Relaxed surfaces of VPt2Be (P4/mmm)

Miller indices refer to the conventional cell with roughly a = 2.7 Å, c = 6.8 Å. A slab's termination, or an adsorbate's site, needn't be the most stable one. Unless it was free, the lattice is the bulk crystal's, which may come from another functional.

A (001) slab (4 Be, 8 Pt and 4 V atoms), relaxed in RPBE:
16
Lattice="2.762 0 0 0 5.5232 0 0 0 28.3205" pbc="T T F"
Be 0 2.762 7.707
Pt 1.381 1.349 8.844
Pt 1.381 4.174 8.844
V 0 2.762 10.696
V 0 0 10.759
Pt 1.381 1.385 12.656
Pt 1.381 4.138 12.656
Be 0 0 14.149
Be 0 2.762 14.171
Pt 1.381 1.376 15.665
Pt 1.381 4.147 15.665
V 0 0 17.625
V 0 2.762 17.561
Pt 1.381 1.412 19.476
Pt 1.381 4.111 19.476
Be 0 0 20.614

A (001) slab with CO added as an adsorbate (8 Be, 1 C, 1 O, 16 Pt and 8 V atoms), relaxed in RPBE with the first 26 atoms held:
34
Lattice="-5.524 0 0 -2.762 -5.5232 0 0 0 28.3205" pbc="T T F"
Be -5.524 -2.762 6.457
Be -2.762 -2.762 6.457
Pt -6.905 -4.174 7.594
Pt -4.143 -4.174 7.594
Pt -4.143 -1.349 7.594
Pt -1.381 -1.349 7.594
V -5.524 -2.762 9.446
V -2.762 -2.762 9.446
V -2.762 0 9.509
V 0 0 9.509
Pt -6.905 -4.138 11.406
Pt -4.143 -4.138 11.406
Pt -4.143 -1.385 11.406
Pt -1.381 -1.385 11.406
Be -5.524 -2.762 12.921
Be -2.762 -2.762 12.921
Be -2.762 0 12.899
Be 0 0 12.899
Pt -6.905 -4.147 14.415
Pt -4.143 -4.147 14.415
Pt -4.143 -1.376 14.415
Pt -1.381 -1.376 14.415
V -5.524 -2.762 16.311
V -2.762 -2.762 16.311
V -2.762 0 16.375
V 0 0 16.375
Pt -6.914 -4.119 18.216
Pt -4.134 -4.119 18.216
Pt -4.152 -1.404 18.216
Pt -1.372 -1.404 18.216
Be -2.762 0 19.334
Be 0.001 0 19.549
C -2.761 -5.522 21.276
O -2.762 -5.521 22.428

A (001) slab with CO added as an adsorbate (8 Be, 1 C, 1 O, 16 Pt and 8 V atoms), relaxed in RPBE with the first 26 atoms held:
34
Lattice="-5.524 0 0 -2.762 -5.5232 0 0 0 28.3205" pbc="T T F"
Be -5.524 -2.762 6.457
Be -2.762 -2.762 6.457
Pt -6.905 -4.174 7.594
Pt -4.143 -4.174 7.594
Pt -4.143 -1.349 7.594
Pt -1.381 -1.349 7.594
V -5.524 -2.762 9.446
V -2.762 -2.762 9.446
V -2.762 0 9.509
V 0 0 9.509
Pt -6.905 -4.138 11.406
Pt -4.143 -4.138 11.406
Pt -4.143 -1.385 11.406
Pt -1.381 -1.385 11.406
Be -5.524 -2.762 12.921
Be -2.762 -2.762 12.921
Be -2.762 0 12.899
Be 0 0 12.899
Pt -6.905 -4.147 14.415
Pt -4.143 -4.147 14.415
Pt -4.143 -1.376 14.415
Pt -1.381 -1.376 14.415
V -5.524 -2.762 16.311
V -2.762 -2.762 16.311
V -2.762 0 16.375
V 0 0 16.375
Pt -1.381 -1.408 18.147
Pt -4.143 -4.09 18.17
Pt -4.143 -1.384 18.23
Pt -6.905 -4.07 18.682
Be -2.646 -0.064 19.38
Be -0.116 -0.064 19.38
C -6.905 -3.414 20.48
O -6.905 -3.089 21.593
